Relaxed structures from a DFT study of a Mo vacancy near the interface of h-BN on monolayer MoS2

They can include metastable forms and reference structures, such as a clean host or a free molecule. Learned potentials proposed many of the starting structures, and made any amorphous part.

A periodic cell (B126Mo25N126S52, charge +2), relaxed in r2SCAN+rVV10:
329
Lattice="11.4384 0 0 0 19.8119 0 0 0 16.3476" pbc="T T T"
S 1.79 0.373 1.515
S 10.143 1.128 1.502
S 7.06 1.901 1.498
S 3.992 2.66 1.497
S 0.918 3.348 1.489
S 9.267 4.173 1.492
S 6.199 4.972 1.495
S 3.126 5.729 1.465
S 0.054 6.362 1.493
S 8.434 7.268 1.521
S 5.339 8.031 1.495
S 4.411 11.095 1.533
S 6.602 13.379 1.539
S 0.453 14.888 1.538
S 8.809 15.656 1.53
S 5.733 16.407 1.53
S 2.658 17.161 1.531
S 11.02 17.922 1.522
S 7.939 18.683 1.513
S 4.862 19.438 1.516
S 10.496 9.592 1.571
S 7.441 10.347 1.554
S 1.308 11.838 1.572
S 9.672 12.612 1.554
S 3.521 14.126 1.555
S 1.901 8.718 2.057
Mo 7.499 3.682 3.045
Mo 4.424 4.449 3.043
Mo 1.326 5.153 2.989
Mo 8.383 0.645 3.065
Mo 5.305 1.405 3.063
Mo 2.245 2.147 3.07
Mo 10.584 2.9 3.055
Mo 9.726 5.925 3.08
Mo 6.654 6.75 3.062
Mo 3.675 7.426 3.062
Mo 8.803 9.088 3.062
Mo 5.685 9.795 3.101
Mo 2.708 10.701 3.12
Mo 7.906 12.124 3.107
Mo 4.856 12.866 3.111
Mo 1.754 13.622 3.117
Mo 10.128 14.408 3.094
Mo 7.051 15.152 3.095
Mo 3.978 15.906 3.097
Mo 0.895 16.664 3.091
Mo 9.257 17.431 3.08
Mo 6.183 18.185 3.08
Mo 3.105 18.936 3.082
Mo 0.026 19.695 3.074
Mo 10.95 11.366 3.166
S 1.929 8.659 4.146
S 1.787 0.391 4.635
S 10.14 1.146 4.627
S 7.063 1.917 4.616
S 3.999 2.68 4.621
S 0.903 3.426 4.609
S 9.246 4.153 4.61
S 6.192 4.959 4.602
S 3.097 5.708 4.595
S 11.424 6.421 4.574
S 8.425 7.262 4.613
S 7.468 10.32 4.644
S 2.656 17.176 4.65
S 11.015 17.937 4.642
S 7.941 18.7 4.636
S 4.867 19.456 4.634
S 5.33 7.995 4.654
S 10.515 9.663 4.662
S 4.429 11.088 4.694
S 1.33 11.851 4.701
S 9.646 12.674 4.671
S 6.606 13.391 4.67
S 3.53 14.142 4.662
S 0.441 14.909 4.662
S 8.81 15.675 4.65
S 5.738 16.425 4.651
N 8.718 0.17 7.935
B 2.454 0.641 7.949
N 6.267 0.641 7.946
N 3.816 1.113 7.939
B 6.54 2.056 7.949
B 4.089 2.528 7.937
N 5.451 3 7.936
N 2.999 3.472 7.944
B 5.724 4.414 7.945
B 3.271 4.886 7.938
N 4.633 5.359 7.918
N 2.181 5.831 7.946
B 4.907 6.773 7.917
B 2.454 7.244 7.912
N 6.268 7.245 7.937
N 3.816 7.717 7.889
N 1.364 8.189 7.896
B 6.541 8.66 7.939
B 4.089 9.133 7.905
B 1.636 9.605 7.916
N 5.451 9.605 7.918
N 2.999 10.077 7.906
B 10.624 10.075 7.949
N 0.547 10.548 7.941
N 9.535 11.02 7.948
N 9.534 17.623 7.938
B 0.821 18.566 7.95
B 9.808 19.038 7.932
N 11.17 19.51 7.926
B 4.906 0.169 7.96
B 0.004 1.114 7.951
N 1.365 1.586 7.951
B 8.991 1.585 7.96
N 10.353 2.058 7.973
N 7.902 2.529 7.968
B 1.637 3 7.966
B 10.625 3.472 8.003
N 0.548 3.945 7.995
B 8.175 3.943 7.995
N 9.536 4.416 8.021
N 7.085 4.887 7.976
B 0.82 5.358 7.984
B 9.807 5.83 8.018
B 7.358 6.301 7.979
N 11.169 6.303 7.999
N 8.719 6.773 8.007
B 0.002 7.717 7.958
B 8.991 8.188 7.982
N 10.352 8.66 7.97
N 7.902 9.132 7.955
B 8.173 10.548 7.959
B 5.723 11.021 7.968
B 3.272 11.493 7.97
N 7.084 11.492 7.975
B 0.82 11.964 7.969
N 4.633 11.964 7.999
N 2.183 12.435 7.992
B 9.807 12.437 7.968
B 7.356 12.908 8.011
N 11.169 12.907 7.968
N 8.717 13.379 7.991
B 2.455 13.851 8.033
B 0.004 14.322 7.985
N 1.366 14.793 8.014
B 8.989 14.794 7.992
N 10.352 15.264 7.967
N 7.9 15.737 8.01
B 1.638 16.208 8.009
N 2.999 16.679 8.04
B 10.625 16.68 7.955
N 0.549 17.151 7.961
B 8.173 17.152 7.978
B 5.722 17.623 8.021
B 3.271 18.094 8.004
N 7.083 18.094 7.981
N 4.633 18.566 7.999
N 2.183 19.038 7.962
B 7.356 19.509 7.954
B 4.905 13.38 8.05
N 6.267 13.85 8.053
N 3.816 14.321 8.072
B 6.538 15.266 8.051
B 4.088 15.737 8.069
N 5.449 16.208 8.066
N 4.888 0.194 11.243
B 8.701 0.194 11.245
N 2.437 0.666 11.241
B 6.25 0.666 11.242
B 3.799 1.137 11.24
N 11.424 1.137 11.24
B 1.348 1.609 11.239
N 8.973 1.609 11.239
N 6.522 2.081 11.237
B 10.335 2.081 11.238
N 4.071 2.553 11.236
B 7.884 2.553 11.237
N 1.62 3.024 11.236
B 5.433 3.024 11.235
B 2.982 3.496 11.236
N 10.607 3.496 11.236
B 0.531 3.967 11.237
N 8.156 3.968 11.236
N 5.705 4.44 11.236
B 9.518 4.44 11.238
N 3.254 4.911 11.237
B 7.067 4.911 11.238
N 0.803 5.383 11.24
B 4.616 5.383 11.239
B 2.165 5.854 11.242
N 9.79 5.855 11.242
N 7.339 6.327 11.243
B 11.152 6.327 11.244
N 4.888 6.798 11.246
B 8.701 6.798 11.246
N 2.437 7.27 11.248
B 6.25 7.27 11.248
B 2.165 19.062 11.248
N 9.79 19.063 11.249
N 7.339 19.535 11.247
B 11.152 19.534 11.246
B 3.799 7.742 11.252
N 11.425 7.742 11.251
B 1.347 8.213 11.255
N 8.973 8.214 11.254
N 6.522 8.685 11.257
B 10.335 8.685 11.256
N 4.071 9.157 11.261
B 7.884 9.157 11.259
N 1.62 9.629 11.264
B 5.433 9.629 11.264
B 2.982 10.1 11.267
N 10.608 10.1 11.264
B 0.53 10.572 11.268
N 8.156 10.572 11.268
N 5.705 11.043 11.272
B 9.518 11.044 11.269
N 3.254 11.515 11.274
B 7.067 11.515 11.272
N 0.803 11.987 11.273
B 4.616 11.988 11.274
B 2.164 12.459 11.274
N 9.79 12.459 11.274
N 7.34 12.93 11.274
B 11.152 12.931 11.273
N 4.888 13.402 11.275
B 8.701 13.402 11.273
N 2.437 13.874 11.274
B 6.25 13.874 11.273
B 3.799 14.346 11.272
N 11.424 14.345 11.272
B 1.347 14.818 11.27
N 8.973 14.817 11.27
N 6.522 15.289 11.269
B 10.335 15.289 11.268
N 4.071 15.761 11.266
B 7.884 15.761 11.266
N 1.62 16.232 11.263
B 5.433 16.233 11.264
B 2.982 16.704 11.261
N 10.607 16.704 11.262
B 0.531 17.176 11.259
N 8.156 17.176 11.259
N 5.705 17.648 11.256
B 9.518 17.648 11.257
N 3.254 18.119 11.253
B 7.067 18.119 11.254
N 0.803 18.591 11.251
B 4.616 18.591 11.251
N 9.523 4.427 14.445
B 4.892 0.18 14.524
B 2.441 0.652 14.533
N 6.254 0.653 14.536
N 3.803 1.124 14.537
B 11.429 1.125 14.533
N 1.352 1.597 14.527
B 8.978 1.597 14.519
B 6.528 2.067 14.523
N 10.34 2.07 14.506
B 4.075 2.539 14.532
N 7.889 2.54 14.502
B 1.624 3.011 14.505
N 5.438 3.011 14.531
N 2.986 3.483 14.524
B 10.612 3.483 14.469
N 0.535 3.956 14.476
B 8.161 3.954 14.471
B 5.711 4.426 14.519
B 3.258 4.897 14.527
N 7.072 4.898 14.488
B 0.807 5.369 14.488
N 4.62 5.369 14.545
N 2.168 5.842 14.525
B 9.794 5.842 14.458
B 7.345 6.312 14.501
N 11.155 6.314 14.48
N 8.705 6.785 14.48
B 11.427 7.728 14.546
B 8.977 8.198 14.527
B 7.342 12.919 14.541
B 4.892 13.391 14.505
B 2.442 13.862 14.521
N 6.253 13.861 14.497
N 3.803 14.332 14.48
N 1.353 14.804 14.528
B 6.526 15.277 14.487
B 4.075 15.748 14.465
N 7.887 15.748 14.522
B 1.625 16.219 14.516
N 5.436 16.219 14.462
N 2.986 16.69 14.48
B 8.159 17.163 14.539
B 5.709 17.634 14.489
B 3.258 18.105 14.5
N 7.07 18.106 14.524
N 4.62 18.577 14.498
N 2.169 19.049 14.533
B 7.343 19.521 14.538
N 8.705 0.182 14.555
B 4.893 6.783 14.567
B 2.44 7.255 14.58
N 6.255 7.256 14.556
N 3.803 7.727 14.611
N 1.351 8.199 14.614
B 6.527 8.671 14.573
N 10.339 8.671 14.553
B 4.076 9.143 14.618
N 7.888 9.143 14.565
B 1.622 9.616 14.618
N 5.437 9.615 14.608
N 2.986 10.087 14.636
B 10.61 10.087 14.587
N 0.534 10.559 14.607
B 8.16 10.559 14.574
B 5.71 11.032 14.576
N 9.521 11.031 14.587
B 3.258 11.504 14.586
N 7.071 11.503 14.569
B 0.807 11.975 14.588
N 4.62 11.975 14.56
N 2.169 12.446 14.572
B 9.794 12.447 14.581
N 11.156 12.918 14.585
N 8.704 13.39 14.563
B 11.429 14.334 14.561
B 8.977 14.806 14.551
N 10.339 15.276 14.569
B 10.612 16.692 14.567
N 0.536 17.162 14.554
N 9.521 17.635 14.576
B 0.808 18.578 14.551
B 9.795 19.05 14.567
N 11.157 19.522 14.568

A periodic cell (B126Mo25N126S52, charge +2, net moment 2 μB), relaxed in r2SCAN+rVV10:
329
Lattice="11.4384 0 0 0 19.8119 0 0 0 16.3476" pbc="T T T"
S 4.771 0.333 1.518
S 1.698 1.085 1.516
S 10.053 1.867 1.529
S 6.963 2.615 1.517
S 3.899 3.375 1.52
S 0.821 4.121 1.495
S 9.159 4.889 1.496
S 6.094 5.663 1.521
S 3.031 6.439 1.51
S 8.291 7.972 1.513
S 5.242 8.73 1.512
S 7.391 11.046 1.514
S 4.354 11.8 1.517
S 1.235 12.514 1.537
S 9.582 13.345 1.516
S 6.522 14.09 1.519
S 3.437 14.83 1.521
S 0.372 15.587 1.52
S 8.727 16.367 1.52
S 5.646 17.116 1.52
S 2.57 17.864 1.52
S 10.932 18.63 1.52
S 7.849 19.397 1.52
S 2.2 9.517 1.562
S 10.435 10.318 1.555
S 0.012 7.498 2.028
Mo 11.378 0.591 3.078
Mo 8.286 1.358 3.078
Mo 5.21 2.108 3.077
Mo 2.137 2.859 3.077
Mo 10.5 3.663 3.077
Mo 7.407 4.387 3.078
Mo 4.342 5.159 3.077
Mo 1.34 5.802 3.076
Mo 9.487 6.618 3.078
Mo 6.539 7.45 3.079
Mo 3.512 8.226 3.077
Mo 8.688 9.784 3.078
Mo 5.652 10.515 3.08
Mo 2.628 11.272 3.081
Mo 10.861 12.067 3.081
Mo 7.833 12.821 3.08
Mo 4.768 13.578 3.08
Mo 1.681 14.312 3.08
Mo 10.047 15.104 3.079
Mo 6.968 15.857 3.079
Mo 3.887 16.602 3.079
Mo 0.811 17.36 3.079
Mo 9.171 18.135 3.079
Mo 6.09 18.887 3.078
Mo 3.014 19.637 3.078
S 0.014 7.501 4.122
S 4.771 0.335 4.637
S 1.698 1.086 4.639
S 10.053 1.868 4.626
S 6.963 2.615 4.638
S 3.898 3.375 4.634
S 6.093 5.662 4.635
S 3.031 6.44 4.643
S 8.292 7.972 4.644
S 5.241 8.729 4.645
S 2.201 9.517 4.597
S 10.436 10.319 4.604
S 7.393 11.045 4.645
S 4.355 11.801 4.644
S 1.235 12.514 4.624
S 9.582 13.346 4.643
S 6.523 14.091 4.641
S 3.437 14.831 4.64
S 0.371 15.588 4.64
S 8.727 16.368 4.638
S 5.646 17.117 4.638
S 2.57 17.865 4.638
S 10.932 18.631 4.637
S 7.849 19.398 4.637
S 0.821 4.122 4.658
S 9.159 4.888 4.659
N 5.467 2.785 7.949
B 5.739 4.199 7.937
N 7.102 4.671 7.934
N 4.65 5.144 7.927
N 2.198 5.615 7.944
B 9.824 5.614 7.941
B 7.373 6.087 7.934
N 11.186 6.086 7.907
B 4.923 6.559 7.934
N 8.735 6.559 7.926
B 2.472 7.03 7.925
N 6.284 7.032 7.936
B 0.02 7.503 7.9
N 3.833 7.503 7.936
N 1.382 7.974 7.898
B 9.006 7.975 7.93
N 10.369 8.446 7.897
B 1.655 9.39 7.924
B 10.642 9.863 7.92
N 0.565 10.333 7.921
B 0.838 11.748 7.942
N 11.186 12.691 7.934
B 0.021 14.107 7.933
N 1.383 14.578 7.936
N 10.369 15.05 7.931
B 1.655 15.994 7.945
B 10.642 16.466 7.944
N 0.566 16.938 7.946
B 2.471 0.428 8.012
N 6.285 0.427 7.959
B 0.021 0.899 8.049
N 3.832 0.899 7.985
B 9.009 1.37 8.018
B 6.557 1.841 7.965
B 4.105 2.313 7.977
N 7.919 2.313 7.988
B 1.654 2.785 8.03
N 3.015 3.257 7.992
B 10.642 3.256 8.029
N 0.564 3.729 8.024
B 8.191 3.727 7.973
N 9.553 4.2 7.987
B 3.288 4.671 7.957
B 0.837 5.142 7.961
B 6.556 8.447 7.976
B 4.107 8.918 7.973
N 7.918 8.919 7.969
N 5.468 9.39 8.009
N 3.017 9.861 7.965
B 8.189 10.334 7.993
B 5.74 10.805 8.042
N 9.551 10.805 7.956
B 3.29 11.277 8
N 7.101 11.277 8.043
N 4.65 11.748 8.047
N 2.2 12.219 7.973
B 9.824 12.221 7.961
B 7.373 12.692 8.033
B 4.923 13.163 8.041
N 8.734 13.163 7.99
B 2.472 13.635 7.975
N 6.284 13.634 8.043
N 3.834 14.105 8.007
B 9.007 14.579 7.967
B 6.556 15.05 8.004
B 4.106 15.521 7.983
N 7.918 15.521 7.975
N 5.467 15.993 7.983
N 3.017 16.465 7.956
B 8.191 16.937 7.962
B 5.74 17.408 7.962
N 9.553 17.41 7.959
B 3.288 17.881 7.966
N 7.102 17.88 7.957
B 0.838 18.354 7.987
N 4.65 18.352 7.956
N 2.199 18.825 7.989
B 9.826 18.825 7.994
B 7.375 19.296 7.969
N 11.187 19.297 8.02
B 4.922 19.768 7.964
N 8.737 19.768 7.998
N 1.382 1.371 8.05
N 10.37 1.842 8.053
N 2.464 0.459 11.252
B 6.276 0.46 11.253
N 0.012 0.931 11.252
B 3.825 0.931 11.252
B 1.374 1.403 11.252
N 8.999 1.403 11.253
N 6.548 1.875 11.252
B 10.361 1.875 11.252
N 4.098 2.347 11.251
B 7.91 2.346 11.252
N 1.647 2.818 11.251
B 5.459 2.818 11.252
B 3.008 3.29 11.251
N 10.634 3.29 11.252
B 0.557 3.761 11.251
N 8.182 3.762 11.252
N 5.732 4.234 11.252
B 9.544 4.233 11.252
N 3.281 4.705 11.251
B 7.093 4.705 11.252
N 0.829 5.177 11.251
B 4.642 5.177 11.252
B 2.191 5.649 11.251
N 9.817 5.649 11.252
N 7.366 6.12 11.252
B 11.179 6.12 11.252
N 4.915 6.592 11.252
B 8.727 6.592 11.252
N 2.464 7.064 11.252
B 6.277 7.064 11.253
N 0.013 7.535 11.252
B 3.825 7.536 11.253
B 1.374 8.007 11.253
N 9 8.007 11.253
N 6.549 8.479 11.254
B 10.362 8.479 11.253
N 4.098 8.951 11.254
B 7.91 8.951 11.253
N 1.647 9.422 11.254
B 5.46 9.422 11.254
B 3.008 9.894 11.255
N 10.634 9.894 11.254
B 0.557 10.366 11.254
N 8.183 10.366 11.254
N 5.732 10.837 11.255
B 9.545 10.838 11.254
N 3.28 11.309 11.256
B 7.094 11.309 11.254
N 0.829 11.781 11.255
B 4.642 11.781 11.255
B 2.191 12.253 11.256
N 9.817 12.252 11.254
N 7.366 12.724 11.254
B 11.179 12.725 11.255
N 4.915 13.196 11.255
B 8.727 13.196 11.254
N 2.463 13.668 11.256
B 6.276 13.668 11.255
N 0.012 14.139 11.255
B 3.825 14.14 11.255
B 1.374 14.611 11.255
N 9 14.611 11.254
N 6.549 15.083 11.254
B 10.361 15.083 11.254
N 4.098 15.555 11.255
B 7.91 15.555 11.254
N 1.647 16.026 11.255
B 5.459 16.026 11.254
B 3.008 16.498 11.254
N 10.634 16.498 11.254
B 0.557 16.97 11.254
N 8.183 16.97 11.254
N 5.732 17.441 11.254
B 9.544 17.442 11.254
N 3.281 17.913 11.253
B 7.093 17.913 11.254
N 0.83 18.384 11.254
B 4.642 18.385 11.253
B 2.191 18.856 11.253
N 9.817 18.856 11.254
N 7.365 19.328 11.253
B 11.178 19.328 11.253
N 4.915 19.8 11.252
B 8.727 19.8 11.253
B 2.48 0.428 14.491
N 6.293 0.427 14.545
B 0.029 0.899 14.455
N 3.841 0.899 14.517
N 1.391 1.371 14.453
B 9.018 1.37 14.487
B 6.566 1.841 14.538
N 10.379 1.842 14.451
B 4.114 2.313 14.524
N 7.928 2.313 14.516
B 1.663 2.785 14.471
N 3.024 3.257 14.509
B 10.65 3.256 14.473
N 0.573 3.729 14.477
B 8.2 3.727 14.53
N 9.562 4.2 14.515
B 3.297 4.671 14.544
B 0.846 5.142 14.54
B 6.565 8.447 14.53
B 4.115 8.918 14.535
N 7.927 8.919 14.537
N 5.476 9.39 14.499
N 3.026 9.861 14.544
B 8.198 10.334 14.513
B 5.748 10.805 14.467
B 3.298 11.277 14.51
N 7.11 11.277 14.464
N 4.659 11.748 14.463
N 2.209 12.219 14.538
B 9.832 12.221 14.546
B 7.382 12.692 14.475
B 4.931 13.163 14.469
N 8.743 13.163 14.517
B 2.481 13.635 14.536
N 6.293 13.634 14.465
N 3.842 14.106 14.503
B 9.015 14.579 14.54
B 6.565 15.05 14.504
B 4.114 15.522 14.525
N 7.926 15.522 14.532
N 5.476 15.993 14.525
B 8.2 16.937 14.545
B 5.748 17.408 14.545
N 9.562 17.41 14.548
B 3.297 17.881 14.541
N 7.11 17.88 14.55
B 0.846 18.354 14.519
N 4.659 18.352 14.55
N 2.208 18.825 14.516
B 9.835 18.825 14.512
B 7.383 19.296 14.536
N 11.196 19.297 14.486
B 4.931 19.768 14.54
N 8.745 19.768 14.507
N 5.476 2.785 14.553
B 5.748 4.199 14.566
N 7.11 4.671 14.57
N 4.658 5.144 14.576
N 2.207 5.615 14.559
B 9.832 5.614 14.562
B 7.381 6.087 14.571
N 11.195 6.086 14.596
B 4.931 6.559 14.57
N 8.744 6.559 14.58
B 2.481 7.03 14.579
N 6.293 7.032 14.568
B 0.029 7.502 14.605
N 3.842 7.503 14.568
N 1.391 7.974 14.607
B 9.015 7.975 14.576
N 10.377 8.446 14.609
B 1.663 9.39 14.583
B 10.65 9.863 14.586
N 0.574 10.333 14.586
N 9.56 10.805 14.55
B 0.847 11.748 14.567
N 11.195 12.691 14.575
B 0.029 14.107 14.576
N 1.391 14.578 14.573
N 10.377 15.05 14.577
B 1.664 15.994 14.563
N 3.025 16.465 14.552
B 10.651 16.466 14.563
N 0.574 16.938 14.562

A periodic cell (B126Mo25N126S52, charge +1, net moment 1 μB), relaxed in r2SCAN+rVV10:
329
Lattice="11.4384 0 0 0 19.8119 0 0 0 16.3476" pbc="T T T"
S 5.804 0.753 1.521
S 2.726 1.502 1.52
S 11.078 2.255 1.518
S 7.991 3.025 1.52
S 4.917 3.8 1.522
S 1.83 4.508 1.514
S 10.175 5.271 1.514
S 7.1 6.074 1.521
S 4.013 6.871 1.539
S 9.32 8.35 1.516
S 6.277 9.149 1.524
S 8.452 11.443 1.493
S 5.409 12.219 1.514
S 2.317 12.967 1.516
S 10.656 13.738 1.497
S 7.598 14.48 1.53
S 4.507 15.249 1.52
S 1.418 16.01 1.525
S 9.777 16.774 1.517
S 6.698 17.524 1.521
S 3.613 18.282 1.521
S 0.533 19.043 1.52
S 8.888 19.804 1.52
S 0.944 7.524 1.572
S 3.25 9.933 1.557
S 0.336 10.424 2.04
Mo 4.049 0.242 3.079
Mo 0.966 1 3.08
Mo 9.319 1.762 3.08
Mo 6.235 2.527 3.08
Mo 3.165 3.272 3.08
Mo 0.07 4.02 3.08
Mo 8.416 4.796 3.08
Mo 5.344 5.579 3.08
Mo 2.244 6.266 3.08
Mo 10.608 7.026 3.079
Mo 7.566 7.846 3.08
Mo 4.531 8.675 3.08
Mo 9.629 10.142 3.08
Mo 6.707 10.942 3.08
Mo 3.672 11.712 3.08
Mo 0.549 12.585 3.079
Mo 8.926 13.192 3.079
Mo 5.833 13.986 3.079
Mo 2.751 14.741 3.079
Mo 11.088 15.508 3.079
Mo 8.027 16.264 3.079
Mo 4.94 17.018 3.079
Mo 1.854 17.781 3.079
Mo 10.213 18.542 3.079
Mo 7.129 19.299 3.079
S 0.338 10.422 4.116
S 5.804 0.753 4.638
S 2.726 1.502 4.639
S 11.078 2.255 4.641
S 7.991 3.025 4.639
S 4.917 3.8 4.638
S 1.83 4.507 4.645
S 10.175 5.271 4.645
S 7.1 6.074 4.639
S 4.013 6.871 4.621
S 0.944 7.524 4.588
S 9.32 8.35 4.643
S 6.277 9.149 4.636
S 3.251 9.934 4.604
S 5.409 12.219 4.645
S 2.317 12.967 4.643
S 7.598 14.48 4.629
S 4.507 15.249 4.639
S 1.418 16.01 4.634
S 9.777 16.774 4.642
S 6.698 17.524 4.638
S 3.613 18.282 4.638
S 0.533 19.043 4.639
S 8.888 19.804 4.639
S 8.452 11.443 4.666
S 10.656 13.738 4.662
N 1.064 1.256 7.929
B 1.336 2.671 7.931
N 2.699 3.143 7.934
N 0.247 3.615 7.934
N 7.6 8.803 7.948
N 0.247 10.218 7.937
B 7.872 10.218 7.942
B 5.42 10.69 7.947
N 9.234 10.69 7.945
N 6.783 11.162 7.923
B 9.506 12.106 7.942
B 7.055 12.578 7.932
N 10.868 12.577 7.944
B 4.604 13.05 7.949
N 8.417 13.05 7.932
N 5.966 13.522 7.941
N 1.064 14.464 7.942
B 2.154 0.312 7.953
N 5.966 0.312 8.047
N 3.516 0.783 7.973
B 11.14 0.784 7.957
B 8.688 1.255 8.008
B 6.238 1.726 8.012
N 10.05 1.727 7.966
B 3.788 2.198 7.962
N 7.599 2.199 8.002
N 5.149 2.67 7.976
B 10.323 3.142 7.952
B 7.872 3.613 7.97
B 5.421 4.085 7.961
N 9.234 4.086 7.956
B 2.971 4.558 7.957
N 6.783 4.558 7.954
B 0.52 5.03 7.965
N 4.332 5.03 7.957
N 1.881 5.503 7.974
B 9.507 5.501 7.966
B 7.055 5.973 7.954
N 10.869 5.974 7.979
B 4.604 6.445 7.973
N 8.418 6.445 7.959
B 2.154 6.917 8
N 5.966 6.917 7.956
N 3.514 7.389 8
B 11.141 7.388 7.995
N 1.064 7.861 8.008
B 8.69 7.859 7.968
B 6.237 8.332 7.957
N 10.052 8.331 7.986
B 3.787 8.803 7.992
B 1.337 9.274 7.987
N 5.148 9.275 7.964
N 2.697 9.747 7.998
B 10.323 9.745 7.961
B 2.97 11.162 7.974
B 0.52 11.635 7.953
N 4.331 11.634 7.951
N 1.88 12.105 7.964
B 2.153 13.521 7.954
N 3.515 13.993 7.951
B 11.14 13.994 7.95
B 8.689 14.466 7.963
B 6.239 14.938 7.981
N 10.051 14.937 7.96
B 3.788 15.409 7.972
N 7.6 15.409 7.993
B 1.337 15.881 7.952
N 5.15 15.88 8
N 2.699 16.351 7.964
B 10.323 16.353 7.981
N 0.246 16.823 7.959
B 7.872 16.825 8.031
B 5.422 17.295 8.034
N 9.234 17.296 8.02
B 2.972 17.767 7.982
B 0.519 18.239 7.964
N 4.333 18.238 8.022
N 1.881 18.709 7.958
B 9.505 18.711 8.019
N 10.867 19.181 7.976
B 4.605 19.652 8.019
N 8.416 19.653 8.044
N 6.783 17.767 8.062
B 7.055 19.181 8.06
N 2.153 0.312 11.253
B 5.966 0.313 11.253
B 3.515 0.784 11.253
N 11.14 0.784 11.253
B 1.064 1.256 11.253
N 8.69 1.256 11.254
N 6.238 1.728 11.253
B 10.051 1.728 11.254
N 3.787 2.199 11.254
B 7.6 2.199 11.254
N 1.336 2.671 11.254
B 5.149 2.671 11.253
B 2.698 3.143 11.254
N 10.323 3.143 11.254
B 0.247 3.614 11.254
N 7.872 3.615 11.254
N 5.421 4.086 11.254
B 9.234 4.086 11.254
N 2.97 4.558 11.254
B 6.783 4.558 11.254
N 0.519 5.029 11.254
B 4.332 5.029 11.254
B 1.881 5.501 11.254
N 9.506 5.501 11.254
N 7.055 5.973 11.254
B 10.868 5.973 11.254
N 4.604 6.445 11.254
B 8.417 6.444 11.254
N 2.153 6.916 11.254
B 5.966 6.916 11.254
B 3.515 7.388 11.254
N 11.141 7.388 11.254
B 1.064 7.86 11.254
N 8.689 7.86 11.254
N 6.239 8.332 11.254
B 10.051 8.331 11.254
N 3.787 8.803 11.254
B 7.6 8.803 11.254
N 1.336 9.275 11.254
B 5.149 9.275 11.254
B 2.698 9.747 11.254
N 10.324 9.747 11.253
B 0.247 10.218 11.254
N 7.873 10.219 11.253
N 5.421 10.69 11.254
B 9.234 10.69 11.253
N 2.97 11.162 11.254
B 6.783 11.162 11.254
N 0.519 11.634 11.253
B 4.332 11.634 11.254
B 1.881 12.106 11.254
N 9.507 12.105 11.253
N 7.056 12.577 11.253
B 10.868 12.577 11.253
N 4.604 13.049 11.254
B 8.417 13.049 11.253
N 2.153 13.521 11.253
B 5.966 13.521 11.253
B 3.515 13.993 11.253
N 11.141 13.992 11.253
B 1.064 14.464 11.253
N 8.69 14.464 11.253
N 6.238 14.935 11.253
B 10.051 14.936 11.253
N 3.787 15.407 11.253
B 7.6 15.408 11.253
N 1.336 15.879 11.253
B 5.149 15.879 11.253
B 2.698 16.351 11.253
N 10.324 16.35 11.253
B 0.247 16.823 11.253
N 7.872 16.822 11.253
N 5.421 17.294 11.253
B 9.234 17.294 11.253
N 2.97 17.766 11.253
B 6.783 17.766 11.253
N 0.519 18.237 11.253
B 4.332 18.238 11.253
B 1.881 18.709 11.253
N 9.507 18.709 11.253
N 7.055 19.181 11.253
B 10.868 19.181 11.253
N 4.604 19.653 11.253
B 8.417 19.653 11.253
N 6.783 17.766 14.445
B 7.054 19.181 14.447
N 5.965 0.312 14.46
N 3.515 0.783 14.533
B 11.139 0.784 14.55
B 8.688 1.255 14.499
B 6.237 1.726 14.495
N 10.049 1.727 14.541
B 3.787 2.198 14.545
N 7.599 2.198 14.505
N 5.149 2.67 14.531
B 7.871 3.613 14.537
B 5.42 4.085 14.546
B 0.519 5.03 14.543
N 4.331 5.03 14.55
N 1.88 5.502 14.533
B 9.506 5.501 14.542
N 10.868 5.974 14.528
B 4.603 6.445 14.535
N 8.417 6.445 14.548
B 2.153 6.917 14.508
N 3.514 7.389 14.508
B 11.14 7.388 14.512
N 1.063 7.86 14.501
B 8.689 7.859 14.538
N 10.051 8.331 14.52
B 3.786 8.803 14.516
B 1.337 9.274 14.522
N 5.147 9.275 14.544
N 2.696 9.747 14.51
B 10.322 9.745 14.546
B 2.969 11.161 14.534
N 1.879 12.105 14.543
B 8.688 14.466 14.543
B 6.238 14.938 14.526
N 10.05 14.937 14.546
B 3.788 15.409 14.534
N 7.6 15.409 14.514
N 5.149 15.88 14.507
N 2.698 16.351 14.543
B 10.322 16.353 14.526
N 0.246 16.823 14.548
B 7.871 16.824 14.475
B 5.422 17.295 14.472
N 9.233 17.295 14.486
B 2.971 17.767 14.524
B 0.518 18.239 14.543
N 4.332 18.237 14.485
N 1.881 18.709 14.549
B 9.505 18.71 14.488
N 10.866 19.181 14.53
B 4.605 19.652 14.487
N 8.416 19.653 14.463
B 2.153 0.312 14.554
N 1.063 1.256 14.578
B 1.336 2.671 14.576
N 2.698 3.143 14.573
B 10.322 3.142 14.555
N 0.246 3.615 14.573
N 9.233 4.086 14.552
B 2.97 4.558 14.55
N 6.782 4.557 14.553
B 7.054 5.972 14.553
N 5.965 6.917 14.552
B 6.237 8.331 14.55
N 7.6 8.803 14.559
N 0.246 10.218 14.569
B 7.871 10.218 14.565
B 5.419 10.69 14.56
N 9.234 10.689 14.562
N 6.782 11.162 14.583
B 0.519 11.634 14.554
N 4.33 11.634 14.556
B 9.505 12.106 14.564
B 7.054 12.578 14.574
N 10.867 12.577 14.562
B 4.603 13.049 14.558
N 8.416 13.049 14.574
B 2.153 13.521 14.553
N 5.965 13.522 14.566
N 3.514 13.993 14.555
B 11.139 13.994 14.556
N 1.063 14.464 14.565
B 1.336 15.881 14.554
